Computed properties of Zn2HgAsI3 (Pm)

This crystal was built from Cd2HgAsI3 (Pm; itself a constructed crystal) by replacing Cd by Zn.

How was it computed?
The geometry is from r2SCAN (our DFT code, 500 eV cutoff) under symmetry constraints. Single-point runs followed with the hybrid HSE06 (our DFT code). Values from PBEsol (our DFT code) follow a separate relaxation.

Computing times, on virtual CPUs of a shared AMD EPYC server
Method | k-points | One run
r2SCAN (our DFT code) | 4×6×4 | 86 s on 1 CPU
PBEsol (our DFT code) | 4×6×4 | 48 s on 1 CPU
r2SCAN+D3(BJ) (our DFT code) | 4×6×4 | 69 s on 1 CPU
HSE06 (our DFT code) | 2×3×2 | 55 s on 1 CPU
DD-r2SCANH (VASP) | 2×3×2 | not given
One run is the wall time to compute the 7-atom cell from scratch, at fixed geometry with those k-points, plus any analysis of its bands, orbitals and charges, which differs between methods. One run of DD-r2SCANH (VASP) leaves out the run for its permittivity.

Spin-orbit coupling is left out of the properties listed below, though the crystal holds Hg and I. The formation energy's elemental references include the I2 molecule.

Where are the atoms?
data_Zn2HgAsI3
_symmetry_space_group_name_H-M 'Pm'
_symmetry_Int_Tables_number 6
_cell_length_a 7.16
_cell_length_b 4.473
_cell_length_c 7.616
_cell_angle_alpha 90
_cell_angle_beta 90.57
_cell_angle_gamma 90
loop_
_atom_site_label
_atom_site_fract_x
_atom_site_fract_y
_atom_site_fract_z
As1 0.0916 0.5 0.8762
Zn1 0.9454 0.5 0.593
Zn2 0.4273 0.5 0.8632
I1 0.5592 0 0.0383
I2 0.0628 0 0.412
I3 0.5803 0.5 0.5507
Hg1 0.0035 0 0.9972

What does the calculation predict?
Property | r2SCAN | HSE06 | PBEsol
Band gap (eV) | 1.22 | 1.72 | 0.70
Formation energy (eV/atom) | −0.552 | n/a | −0.462
Volume per atom (Å³) | 34.84 | n/a | 33.44
Bulk modulus (GPa) | n/a | n/a | 19
Harmonic-mean electron mass (m_e) | 0.169 | n/a | 0.125

In r2SCAN the gap is direct. BEEF-vdW in the program VASP disagrees on the volume per atom, giving 37.59 Å³. The hybrid DD-r2SCANH in the program VASP disagrees on the band gap, giving 2.18 eV.

What is known of its stability?
At 0 K, r2SCAN finds a vibration that is very soft or unstable.